Relaxed point defects in YZr10Hf2C8O8 (C2/m)

Each is one defect in a periodic cell, named by the atoms that it adds and removes. Nearby atoms may have rearranged, and its site needn't be the most stable one. Unless it was free, the lattice is the bulk crystal's, which may come from another functional.

One interstitial He atom (C24HeHf6O24Y3Zr30), relaxed in r2SCAN with the lattice free:
88
Lattice="-3.779 0 10.8472 15.1438 0 -10.8389 -1.8756 9.8453 21.6986" pbc="T T T"
Zr 12.321 1.667 -2.727
O 13.248 3.279 -1.704
O 10.497 1.501 -1.511
O 6.555 1.791 1.579
O 9.484 3.279 1.769
Zr 4.729 1.611 2.79
Zr 10.411 1.667 2.792
Zr 7.616 3.279 2.783
Zr 10.41 4.89 2.794
C 2.822 1.665 4.046
C 8.504 1.612 4.051
C 5.701 3.28 4.115
C 11.411 3.279 4.064
Hf 0.953 1.639 5.449
Hf 6.635 1.639 5.455
Zr 3.794 3.279 5.452
Zr 9.477 3.28 5.456
Hf 6.635 4.92 5.454
C 1.888 3.28 6.789
C 7.542 3.279 6.848
C -0.916 1.612 6.853
C 4.767 1.665 6.857
C 4.766 4.892 6.857
C 10.449 4.948 6.862
Zr 2.859 1.611 8.113
Zr -0.028 3.279 8.121
Zr 8.543 4.89 8.118
Zr 5.684 3.28 8.197
Zr 11.366 6.561 8.201
O 1.033 1.791 9.325
O 3.637 3.28 9.326
O 1.034 4.788 9.331
O 6.717 5.052 9.335
O 9.32 6.56 9.33
O 12.4 8.339 9.34
Y 1.905 3.292 10.875
Y 7.587 6.548 10.88
O -2.908 1.501 12.415
O 0.172 3.28 12.425
O 2.775 4.788 12.42
O 8.457 5.052 12.424
O 5.854 6.56 12.429
O 8.458 8.05 12.431
O 11.535 9.843 12.433
Zr -1.875 3.28 13.554
Zr 0.949 4.95 13.637
Zr 3.808 6.561 13.558
Zr 9.519 6.561 13.634
Zr 6.633 8.229 13.642
Zr 9.494 9.843 13.57
C -0.957 4.892 14.894
C 4.725 4.948 14.898
C 1.949 6.561 14.907
C 4.725 8.175 14.898
C 10.408 8.228 14.902
C 7.632 9.843 14.912
C 7.604 6.56 14.967
Hf -2.826 4.92 16.297
Zr 0.015 6.561 16.299
Zr 5.698 6.562 16.303
Hf 2.856 8.202 16.3
Hf 8.539 8.202 16.307
Zr 5.698 9.843 16.303
C 3.791 6.56 17.64
C 9.474 9.843 17.646
C -1.919 6.561 17.691
C 0.987 8.228 17.704
C 6.67 8.175 17.709
C 3.763 9.843 17.695
Zr -0.919 4.95 18.961
Zr 1.876 6.561 18.973
Zr -0.92 8.173 18.963
Zr 4.762 8.229 18.965
Zr 1.902 9.843 19.036
Zr 7.558 9.843 18.976
O 0.007 6.561 19.986
O 5.694 9.843 19.984
O 2.937 8.05 20.176
Y -1.874 9.843 21.723
He 3.808 9.843 21.727
O -1.005 8.339 23.266
O -3.756 6.561 23.459
O 1.922 9.843 23.47
Zr -2.829 8.173 24.482
Zr 0.058 9.843 24.477
C -1.858 9.843 25.808
Zr -3.764 9.843 27.146
O -3.919 9.843 31.021
